Relaxed structures: R-3m RbSmO2(10-14) on R-3c Al2O3(11-23)

3 cells of RbSmO2(10-14) on 2 of Al2O3(11-23), with [12-3-1] along [3-2-1-1]; the film is strained by +1.4% and −3.1% in the plane and +1.0% along its normal. The learned potential PET-MAD placed the film on the substrate, for up to three pairs of terminations. DFT then relaxed up to 6 Å on each side of the interface, with the rest of the substrate held and the rest of the film rigid, and the same atoms of each slab alone.

The interface (64 Al, 138 O, 21 Rb and 21 Sm atoms), relaxed in r2SCAN+rVV10:
244
Lattice="-2.9097 7.9246 0 -10.229 0 0 0 0 48" pbc="T T F"
Al -5.813 0.337 7.295
Al -0.699 0.337 7.295
O -7.489 0.616 7.304
O -2.375 0.616 7.304
O -6.798 3.357 7.464
O -1.683 3.357 7.464
O -11.247 5.739 7.489
O -6.132 5.739 7.489
O -9.153 3.881 7.575
O -4.039 3.881 7.575
Al -7.748 4.957 7.649
Al -2.634 4.957 7.649
O -8.63 6.601 7.721
O -3.515 6.601 7.721
O -9.819 1.463 7.802
O -4.705 1.463 7.802
Al -8.183 2.3 7.789
Al -3.068 2.3 7.789
Al -10.634 4.222 8.48
Al -5.519 4.222 8.48
Al -10.568 6.993 8.502
Al -5.453 6.993 8.502
O -7.453 4.918 9.473
O -2.339 4.918 9.473
O -8.221 2.165 9.631
O -3.106 2.165 9.631
O -11.852 7.645 9.611
O -6.737 7.645 9.611
O -6.328 0.231 9.735
O -1.214 0.231 9.735
Al -9.975 1.388 9.662
Al -4.86 1.388 9.662
O -9.946 5.72 9.777
O -4.831 5.72 9.777
O -10.776 3.009 9.949
O -5.661 3.009 9.949
Al -8.204 6.515 9.855
Al -3.09 6.515 9.855
Al -7.439 3.528 10.618
Al -2.324 3.528 10.618
Al -7.76 0.737 10.846
Al -2.645 0.737 10.846
O -9.59 1.24 11.511
O -4.476 1.24 11.511
O -8.905 4.016 11.669
O -3.791 4.016 11.669
Al -10.02 5.634 11.67
Al -4.905 5.634 11.67
O -8.23 6.443 11.669
O -3.115 6.443 11.669
O -7.023 2.07 11.903
O -1.909 2.07 11.903
Al -10.348 2.879 11.902
Al -5.233 2.879 11.902
O -11.462 4.497 11.903
O -6.348 4.497 11.903
O -10.787 7.27 12.072
O -5.673 7.27 12.072
Al -12.577 7.768 12.71
Al -7.463 7.768 12.71
Al -7.79 5.013 12.943
Al -2.676 5.013 12.943
O -9.58 5.512 13.581
O -4.466 5.512 13.581
O -5.995 0.361 13.75
O -0.881 0.361 13.75
O -10.435 2.788 13.75
O -5.32 2.788 13.75
Al -7.11 1.978 13.75
Al -1.996 1.978 13.75
O -8.553 0.841 13.984
O -3.438 0.841 13.984
O -12.138 6.339 13.984
O -7.023 6.339 13.984
Al -10.348 7.148 13.983
Al -5.233 7.148 13.983
O -7.878 3.615 14.153
O -2.763 3.615 14.153
Al -9.668 4.113 14.791
Al -4.553 4.113 14.791
Al -9.995 1.358 15.023
Al -4.881 1.358 15.023
O -6.671 1.856 15.661
O -1.556 1.856 15.661
O -11.11 4.63 15.83
O -5.995 4.63 15.83
Al -12.225 6.247 15.831
Al -7.11 6.247 15.831
O -10.435 7.057 15.83
O -5.32 7.057 15.83
O -9.228 2.683 16.064
O -4.114 2.683 16.064
Al -7.438 3.492 16.063
Al -2.323 3.492 16.063
O -8.553 5.11 16.064
O -3.438 5.11 16.064
O -12.992 7.884 16.233
O -7.878 7.884 16.233
Al -6.758 0.457 16.871
Al -1.643 0.457 16.871
Al -9.995 5.627 17.104
Al -4.881 5.627 17.104
O -11.785 6.125 17.742
O -6.671 6.125 17.742
O -8.2 0.974 17.911
O -3.086 0.974 17.911
Al -9.315 2.592 17.912
Al -4.201 2.592 17.912
O -7.525 3.401 17.911
O -2.411 3.401 17.911
O -10.754 1.457 18.143
O -5.641 1.462 18.134
O -9.202 6.938 18.112
O -4.097 6.941 18.125
Al -12.541 7.776 18.158
Al -7.422 7.78 18.15
O -10.076 4.221 18.318
O -4.958 4.225 18.319
Al -11.862 4.71 18.971
Al -6.759 4.72 18.954
Al -7.102 1.957 19.176
Al -1.968 1.985 19.212
O -8.882 2.453 19.879
O -3.773 2.455 19.892
Al -9.257 6.815 19.915
Al -4.165 6.841 19.931
O -8.196 5.229 20.029
O -3.084 5.258 20.031
O -12.645 7.691 20.032
O -7.51 7.676 20.009
O -6.292 3.273 20.22
Al -4.523 4.092 20.235
O -10.722 5.732 20.201
O -5.605 5.71 20.216
O -7.098 0.518 20.26
O -2.016 0.539 20.297
O -11.432 3.287 20.263
Al -9.701 4.064 20.268
Al -3.947 1.132 21.222
Al -9.082 1.173 21.242
Al -12.097 6.312 21.251
Al -6.987 6.288 21.267
Al -6.824 0.464 22.005
Al -1.72 0.469 22.049
Al -6.371 3.172 22.04
O -8.819 6.784 21.98
O -3.743 6.785 22.042
O -9.812 4.047 22.123
O -4.693 4.021 22.152
O -10.508 1.509 22.274
O -5.374 1.514 22.3
O -7.744 2.03 22.282
O -11.337 7.57 22.274
O -6.233 7.558 22.259
O -2.691 2.022 22.387
Al -1.203 3.167 22.416
O -7.149 4.803 22.485
O -2.011 4.921 22.479
Al -8.817 5.243 22.853
Al -3.703 5.243 22.89
O -1.306 3.191 24.37
Sm -3.653 2.557 24.537
O -9.11 5.62 24.531
Rb -8.759 2.551 24.625
O -3.626 5.257 24.661
Sm -11.421 5.509 24.75
Rb -0.811 0.21 24.859
Rb -6.284 5.577 24.927
Sm -5.936 0.171 24.99
O -3.705 0.464 25.106
O -5.931 2.457 25.136
O -11.147 7.755 25.261
O -3.626 2.939 27.081
O -11.498 5.416 27.058
O -6.038 0.16 27.228
Rb -11.088 2.573 27.29
Sm -5.933 2.583 27.435
Rb -8.643 5.113 27.408
Sm -3.546 5.183 27.479
Sm -11.296 7.839 27.491
Rb -3.256 0.003 27.62
O -8.266 2.26 27.743
O -5.848 4.925 27.748
O -3.388 7.543 27.731
O -6.029 2.563 29.84
O -3.589 5.205 29.84
O -11.379 7.846 29.84
Sm -8.298 2.343 30.094
Rb -3.185 2.34 30.095
Rb -10.974 4.982 30.095
Sm -5.858 4.985 30.094
Rb -8.534 7.623 30.095
Sm -3.418 7.626 30.094
O -10.565 2.119 30.352
O -8.125 4.761 30.352
O -5.686 7.402 30.352
O -8.4 2.379 32.477
O -5.96 5.02 32.477
O -3.52 7.662 32.477
Sm -10.668 2.159 32.732
Rb -5.556 2.156 32.733
Sm -8.229 4.8 32.732
Rb -3.116 4.797 32.733
Rb -10.905 7.439 32.733
Sm -5.789 7.442 32.732
O -2.707 1.935 32.99
O -10.496 4.577 32.99
O -8.056 7.218 32.99
O -10.771 2.195 35.115
O -8.331 4.836 35.115
O -5.891 7.478 35.115
Rb -7.926 1.972 35.37
Sm -2.81 1.975 35.369
Sm -10.6 4.616 35.369
Rb -5.487 4.613 35.37
Sm -8.16 7.258 35.369
Rb -3.047 7.255 35.37
O -5.078 1.751 35.627
O -2.638 4.392 35.627
O -10.427 7.034 35.627
O -2.835 2.04 37.635
O -10.624 4.682 37.635
O -8.184 7.323 37.635
Sm -5.091 1.706 37.943
Rb -10.284 1.774 37.946
Sm -2.651 4.347 37.943
Rb -7.844 4.416 37.946
Sm -10.44 6.989 37.943
Rb -5.404 7.057 37.946
O -7.411 1.411 38.177
O -4.972 4.052 38.177
O -2.532 6.694 38.177
O -5.175 1.78 40.206
O -2.735 4.422 40.206
O -10.524 7.063 40.206
Sm -7.525 1.534 40.33
Sm -5.086 4.176 40.33
Sm -2.646 6.817 40.33
O -9.733 1.126 40.593
O -7.293 3.767 40.593
O -4.854 6.409 40.593
Rb -2.372 1.534 40.877
Rb -10.161 4.176 40.877
Rb -7.721 6.817 40.877

The strained slab of R-3m RbSmO2(10-14) alone (42 O, 21 Rb and 21 Sm atoms), relaxed in r2SCAN+rVV10:
84
Lattice="-2.9097 7.9246 0 -10.229 0 0 0 0 30.24" pbc="T T F"
Rb -8.561 2.612 6.915
Rb -6.122 5.254 6.919
Rb -3.682 7.895 6.916
O -3.588 0.317 7.145
O -1.148 2.958 7.145
O -8.937 5.6 7.145
Sm -3.402 2.6 7.369
Sm -11.191 5.242 7.369
Sm -8.751 7.883 7.369
O -5.776 2.37 7.495
O -3.337 5.011 7.495
O -11.126 7.653 7.495
O -5.96 0.08 9.594
O -3.52 2.721 9.594
O -11.309 5.363 9.594
Sm -5.879 2.478 9.835
Sm -3.439 5.12 9.835
Sm -11.228 7.761 9.835
Rb -10.935 2.422 9.868
Rb -8.495 5.063 9.869
Rb -6.055 7.706 9.869
O -8.17 2.167 10.113
O -5.73 4.809 10.113
O -3.29 7.45 10.113
O -5.923 2.458 12.23
O -3.483 5.1 12.23
O -11.272 7.741 12.23
Sm -8.191 2.238 12.484
Rb -3.079 2.235 12.485
Rb -10.868 4.877 12.485
Sm -5.752 4.88 12.484
Rb -8.428 7.518 12.485
Sm -3.312 7.521 12.484
O -10.459 2.014 12.742
O -8.019 4.656 12.742
O -5.579 7.298 12.742
O -8.294 2.274 14.867
O -5.854 4.916 14.867
O -3.414 7.557 14.867
Sm -10.562 2.054 15.122
Rb -5.449 2.051 15.123
Sm -8.122 4.696 15.122
Rb -3.01 4.693 15.123
Rb -10.799 7.334 15.123
Sm -5.683 7.337 15.122
O -2.6 1.83 15.38
O -10.39 4.472 15.38
O -7.95 7.113 15.38
O -10.664 2.09 17.505
O -8.225 4.731 17.505
O -5.785 7.373 17.505
Rb -7.82 1.867 17.76
Sm -2.704 1.87 17.759
Sm -10.493 4.511 17.759
Rb -5.38 4.508 17.76
Sm -8.053 7.153 17.759
Rb -2.941 7.15 17.76
O -4.971 1.646 18.017
O -2.531 4.288 18.017
O -10.321 6.929 18.017
O -2.728 1.936 20.025
O -10.518 4.577 20.025
O -8.078 7.219 20.025
Sm -4.984 1.601 20.333
Rb -10.178 1.669 20.336
Sm -2.545 4.242 20.333
Rb -7.738 4.311 20.336
Sm -10.334 6.884 20.333
Rb -5.298 6.952 20.336
O -7.305 1.306 20.567
O -4.865 3.947 20.567
O -2.426 6.589 20.567
O -5.068 1.675 22.596
O -2.629 4.317 22.596
O -10.418 6.958 22.596
Sm -7.419 1.429 22.72
Sm -4.979 4.071 22.72
Sm -2.539 6.713 22.72
O -9.627 1.021 22.983
O -7.187 3.663 22.983
O -4.747 6.304 22.983
Rb -2.266 1.429 23.267
Rb -10.055 4.071 23.267
Rb -7.615 6.712 23.267
